Relaxed structures: Fm-3m NiSi2(111) on P21/m TaSe3(001)

11 cells of NiSi2(111) on 4 of TaSe3(001), with [2-31] along [100]; the film is strained by +4.0% and −2.9% in the plane and −0.1% along its normal. The learned potential PET-MAD placed the film on the substrate, for up to three pairs of terminations. DFT then relaxed up to 6 Å on each side of the interface, with the rest of the substrate held and the rest of the film rigid, and the same atoms of each slab alone.

The interface (44 Ni, 96 Se, 88 Si and 32 Ta atoms), relaxed in r2SCAN+rVV10:
260
Lattice="0 9.8762 0 -14.064 0 0 0 0 44.8" pbc="T T F"
Se -11.43 9.419 6.618
Se -7.914 9.419 6.618
Se -4.398 9.419 6.618
Se -0.882 9.419 6.618
Se -11.431 6.296 7.307
Se -7.916 6.296 7.307
Se -4.399 6.296 7.307
Se -0.883 6.296 7.307
Se -13.188 3.511 7.558
Se -9.672 3.511 7.558
Se -6.156 3.511 7.558
Se -2.64 3.511 7.558
Ta -13.188 8.168 8.015
Ta -9.672 8.168 8.015
Ta -6.156 8.168 8.015
Ta -2.64 8.168 8.015
Ta -11.427 4.397 9.294
Ta -7.911 4.397 9.294
Ta -4.395 4.397 9.294
Ta -0.879 4.397 9.294
Se -11.428 9.16 9.696
Se -7.912 9.16 9.696
Se -4.396 9.16 9.696
Se -0.88 9.16 9.696
Se -13.183 2.489 9.843
Se -9.667 2.489 9.843
Se -6.151 2.489 9.843
Se -2.635 2.489 9.843
Se -13.186 6.246 10.01
Se -9.67 6.246 10.01
Se -6.154 6.246 10.01
Se -2.638 6.246 10.01
Se -11.427 4.483 12.048
Se -7.911 4.483 12.048
Se -4.395 4.483 12.048
Se -0.879 4.483 12.048
Se -11.427 8.241 12.148
Se -7.911 8.241 12.148
Se -4.395 8.241 12.148
Se -0.879 8.241 12.148
Se -13.185 1.606 12.422
Se -9.669 1.606 12.422
Se -6.153 1.606 12.422
Se -2.637 1.606 12.422
Ta -13.185 6.348 12.746
Ta -9.669 6.348 12.746
Ta -6.153 6.348 12.746
Ta -2.637 6.348 12.746
Ta -11.427 2.583 14.131
Ta -7.911 2.583 14.131
Ta -4.395 2.583 14.131
Ta -0.879 2.583 14.131
Se -11.427 7.171 14.491
Se -7.911 7.171 14.491
Se -4.395 7.171 14.491
Se -0.879 7.171 14.491
Se -13.185 4.47 14.74
Se -9.669 4.47 14.74
Se -6.153 4.47 14.74
Se -2.637 4.47 14.74
Se -13.185 0.929 15.214
Se -9.669 0.929 15.214
Se -6.153 0.929 15.214
Se -2.637 0.929 15.214
Se -11.427 2.912 16.937
Se -7.911 2.912 16.937
Se -4.395 2.912 16.937
Se -0.879 2.912 16.937
Se -11.427 9.248 17.411
Se -7.911 9.248 17.411
Se -4.395 9.248 17.411
Se -0.879 9.248 17.411
Se -13.185 6.546 17.66
Se -9.669 6.546 17.66
Se -6.153 6.546 17.66
Se -2.637 6.546 17.66
Ta -13.185 1.258 18.02
Ta -9.669 1.258 18.02
Ta -6.153 1.258 18.02
Ta -2.637 1.258 18.02
Ta -11.427 7.37 19.404
Ta -7.911 7.37 19.404
Ta -4.395 7.37 19.404
Ta -0.879 7.37 19.404
Se -11.427 2.236 19.729
Se -7.911 2.236 19.729
Se -4.395 2.236 19.729
Se -0.879 2.236 19.729
Se -13.185 5.476 20.003
Se -9.669 5.476 20.003
Se -6.153 5.476 20.003
Se -2.637 5.476 20.003
Se -13.185 9.235 20.103
Se -9.669 9.235 20.103
Se -6.153 9.235 20.103
Se -2.637 9.235 20.103
Se -0.889 7.519 22.116
Se -11.417 1.345 22.234
Se -7.91 1.339 22.206
Se -4.405 1.351 22.22
Se -0.878 1.352 22.228
Se -11.391 7.509 22.161
Se -7.922 7.487 22.244
Se -4.421 7.513 22.184
Se -13.246 4.482 22.445
Se -9.689 4.524 22.382
Se -6.185 4.547 22.43
Se -2.676 4.546 22.438
Ta -13.171 9.354 22.87
Ta -9.659 9.385 22.92
Ta -6.182 9.37 22.938
Ta -2.647 9.367 22.891
Ta -11.482 5.482 24.003
Ta -0.943 5.595 24.036
Ta -7.987 5.37 24.111
Ta -4.455 5.507 24.073
Se -0.864 0.303 24.637
Se -11.432 0.254 24.712
Se -7.948 0.326 24.748
Se -4.404 0.338 24.676
Se -13.198 7.363 24.73
Se -2.637 7.377 24.85
Se -9.704 7.119 25.023
Se -6.182 7.24 24.966
Se -9.898 3.708 25.152
Se -6.227 3.8 25.246
Se -2.694 4.085 25.38
Se -13.279 4.334 25.534
Si -8.038 0.254 27.445
Si -11.853 9.271 27.449
Si -4.229 1.124 27.511
Si -10.524 3.054 27.489
Si -9.358 6.57 27.488
Si -5.566 7.413 27.454
Si -1.725 8.293 27.454
Si -0.389 2.056 27.567
Si -6.738 3.864 27.563
Si -2.938 4.713 27.636
Si -13.158 5.585 27.599
Ni -12.264 1.513 28.247
Ni -13.59 7.762 28.209
Ni -2.082 0.54 28.259
Ni -8.431 2.371 28.281
Ni -7.245 5.963 28.301
Ni -3.425 6.836 28.295
Ni -9.731 8.705 28.279
Ni -5.919 9.531 28.261
Ni -4.625 3.218 28.359
Ni -0.81 4.138 28.421
Ni -11.013 5.12 28.364
Si -13.973 0.025 28.937
Si -10.145 0.949 28.942
Si -5.104 5.381 28.948
Si -1.239 6.317 28.938
Si -6.324 1.781 28.973
Si -2.488 2.666 29.017
Si -12.699 3.617 29.011
Si -8.901 4.501 28.98
Si -11.425 7.265 28.967
Si -7.615 8.108 28.962
Si -3.776 8.984 28.97
Si -2.056 0.595 30.537
Si -12.264 1.523 30.524
Si -8.437 2.412 30.543
Si -13.558 7.808 30.505
Si -9.723 8.716 30.54
Si -5.895 9.582 30.534
Si -4.615 3.29 30.594
Si -0.78 4.2 30.634
Si -11.003 5.129 30.596
Si -7.191 6.007 30.56
Si -3.352 6.901 30.555
Ni -13.965 0.062 31.319
Ni -10.14 0.964 31.337
Ni -5.044 5.431 31.337
Ni -1.191 6.357 31.328
Ni -7.588 8.139 31.347
Ni -3.753 9.034 31.347
Ni -6.314 1.834 31.352
Ni -2.476 2.726 31.37
Ni -12.693 3.647 31.361
Ni -8.867 4.534 31.358
Ni -11.422 7.266 31.35
Si -8.008 0.394 32.106
Si -4.173 1.284 32.116
Si -0.324 2.185 32.111
Si -10.557 3.09 32.109
Si -6.73 3.98 32.099
Si -2.892 4.889 32.092
Si -13.114 5.803 32.095
Si -9.283 6.689 32.096
Si -5.448 7.578 32.098
Si -1.602 8.489 32.099
Si -11.834 9.394 32.106
Si -13.962 0.112 33.665
Si -10.126 1.01 33.665
Si -6.29 1.907 33.665
Si -2.455 2.805 33.665
Si -12.683 3.703 33.665
Si -8.848 4.601 33.665
Si -5.012 5.499 33.665
Si -1.176 6.396 33.665
Si -11.405 7.294 33.665
Si -7.569 8.192 33.665
Si -3.733 9.09 33.665
Ni -7.981 0.453 34.415
Ni -4.145 1.351 34.415
Ni -0.31 2.249 34.415
Ni -10.538 3.147 34.415
Ni -6.702 4.045 34.415
Ni -2.867 4.942 34.415
Ni -13.095 5.84 34.415
Ni -9.26 6.738 34.415
Ni -5.424 7.636 34.415
Ni -1.588 8.534 34.415
Ni -11.817 9.432 34.415
Si -2.001 0.786 35.209
Si -12.23 1.684 35.209
Si -8.394 2.582 35.209
Si -4.558 3.48 35.209
Si -0.723 4.378 35.209
Si -10.951 5.275 35.209
Si -7.115 6.173 35.209
Si -3.28 7.071 35.209
Si -13.508 7.969 35.209
Si -9.672 8.867 35.209
Si -5.837 9.765 35.209
Si -7.995 0.429 36.774
Si -4.16 1.327 36.774
Si -0.324 2.224 36.774
Si -10.552 3.122 36.774
Si -6.717 4.02 36.774
Si -2.881 4.918 36.774
Si -13.109 5.816 36.774
Si -9.274 6.714 36.774
Si -5.438 7.611 36.774
Si -1.603 8.509 36.774
Si -11.831 9.407 36.774
Ni -2.014 0.769 37.492
Ni -12.243 1.667 37.492
Ni -8.407 2.565 37.492
Ni -4.571 3.463 37.492
Ni -0.736 4.361 37.492
Ni -10.964 5.259 37.492
Ni -7.128 6.157 37.492
Ni -3.293 7.054 37.492
Ni -13.521 7.952 37.492
Ni -9.685 8.85 37.492
Ni -5.85 9.748 37.492
Si -13.927 0.207 38.25
Si -10.091 1.105 38.25
Si -6.255 2.003 38.25
Si -2.42 2.901 38.25
Si -12.648 3.799 38.25
Si -8.812 4.696 38.25
Si -4.977 5.594 38.25
Si -1.141 6.492 38.25
Si -11.369 7.39 38.25
Si -7.534 8.288 38.25
Si -3.698 9.185 38.25

The strained slab of Fm-3m NiSi2(111) alone (44 Ni and 88 Si atoms), relaxed in r2SCAN+rVV10:
132
Lattice="0 9.8762 0 -14.064 0 0 0 0 24" pbc="T T F"
Si -8.059 0.195 6.683
Si -4.223 1.093 6.683
Si -0.388 1.991 6.683
Si -10.616 2.889 6.683
Si -6.78 3.787 6.683
Si -2.945 4.684 6.683
Si -13.173 5.582 6.683
Si -9.338 6.48 6.683
Si -5.502 7.378 6.683
Si -1.666 8.276 6.683
Si -11.895 9.174 6.683
Ni -2.082 0.521 7.388
Ni -12.31 1.419 7.388
Ni -8.474 2.317 7.388
Ni -4.639 3.215 7.388
Ni -0.803 4.112 7.388
Ni -11.031 5.01 7.388
Ni -7.196 5.908 7.388
Ni -3.36 6.806 7.388
Ni -13.588 7.704 7.388
Ni -9.753 8.602 7.388
Ni -5.917 9.499 7.388
Si -10.169 0.858 8.098
Si -6.333 1.756 8.098
Si -2.498 2.654 8.098
Si -12.726 3.552 8.098
Si -8.89 4.449 8.098
Si -5.055 5.347 8.098
Si -1.219 6.245 8.098
Si -11.448 7.143 8.098
Si -7.612 8.041 8.098
Si -3.776 8.939 8.098
Si -14.005 9.836 8.098
Si -2.076 0.537 9.672
Si -12.305 1.434 9.672
Si -8.469 2.332 9.672
Si -4.633 3.23 9.672
Si -0.798 4.128 9.672
Si -11.026 5.026 9.672
Si -7.19 5.924 9.672
Si -3.355 6.822 9.672
Si -13.583 7.719 9.672
Si -9.747 8.617 9.672
Si -5.912 9.515 9.672
Ni -10.165 0.873 10.445
Ni -6.329 1.77 10.445
Ni -2.494 2.668 10.445
Ni -12.722 3.566 10.445
Ni -8.886 4.464 10.445
Ni -5.051 5.362 10.445
Ni -1.215 6.26 10.445
Ni -11.444 7.157 10.445
Ni -7.608 8.055 10.445
Ni -3.772 8.953 10.445
Ni -14.001 9.851 10.445
Si -8.025 0.315 11.223
Si -4.19 1.213 11.223
Si -0.354 2.111 11.223
Si -10.583 3.009 11.223
Si -6.747 3.907 11.223
Si -2.911 4.805 11.223
Si -13.14 5.702 11.223
Si -9.304 6.6 11.223
Si -5.468 7.498 11.223
Si -1.633 8.396 11.223
Si -11.861 9.294 11.223
Si -13.989 0.005 12.777
Si -10.154 0.903 12.777
Si -6.318 1.8 12.777
Si -2.482 2.698 12.777
Si -12.711 3.596 12.777
Si -8.875 4.494 12.777
Si -5.039 5.392 12.777
Si -1.204 6.29 12.777
Si -11.432 7.188 12.777
Si -7.596 8.085 12.777
Si -3.761 8.983 12.777
Ni -8.008 0.346 13.527
Ni -4.173 1.244 13.527
Ni -0.337 2.142 13.527
Ni -10.565 3.04 13.527
Ni -6.73 3.938 13.527
Ni -2.894 4.836 13.527
Ni -13.123 5.734 13.527
Ni -9.287 6.631 13.527
Ni -5.451 7.529 13.527
Ni -1.616 8.427 13.527
Ni -11.844 9.325 13.527
Si -2.029 0.679 14.321
Si -12.257 1.577 14.321
Si -8.421 2.475 14.321
Si -4.586 3.373 14.321
Si -0.75 4.271 14.321
Si -10.978 5.169 14.321
Si -7.143 6.066 14.321
Si -3.307 6.964 14.321
Si -13.536 7.862 14.321
Si -9.7 8.76 14.321
Si -5.864 9.658 14.321
Si -8.023 0.322 15.886
Si -4.187 1.22 15.886
Si -0.351 2.118 15.886
Si -10.58 3.015 15.886
Si -6.744 3.913 15.886
Si -2.908 4.811 15.886
Si -13.137 5.709 15.886
Si -9.301 6.607 15.886
Si -5.465 7.505 15.886
Si -1.63 8.402 15.886
Si -11.858 9.3 15.886
Ni -2.042 0.663 16.605
Ni -12.27 1.561 16.605
Ni -8.434 2.458 16.605
Ni -4.599 3.356 16.605
Ni -0.763 4.254 16.605
Ni -10.991 5.152 16.605
Ni -7.156 6.05 16.605
Ni -3.32 6.948 16.605
Ni -13.549 7.845 16.605
Ni -9.713 8.743 16.605
Ni -5.877 9.641 16.605
Si -13.954 0.1 17.362
Si -10.118 0.998 17.362
Si -6.283 1.896 17.362
Si -2.447 2.794 17.362
Si -12.675 3.692 17.362
Si -8.84 4.59 17.362
Si -5.004 5.487 17.362
Si -1.168 6.385 17.362
Si -11.397 7.283 17.362
Si -7.561 8.181 17.362
Si -3.726 9.079 17.362
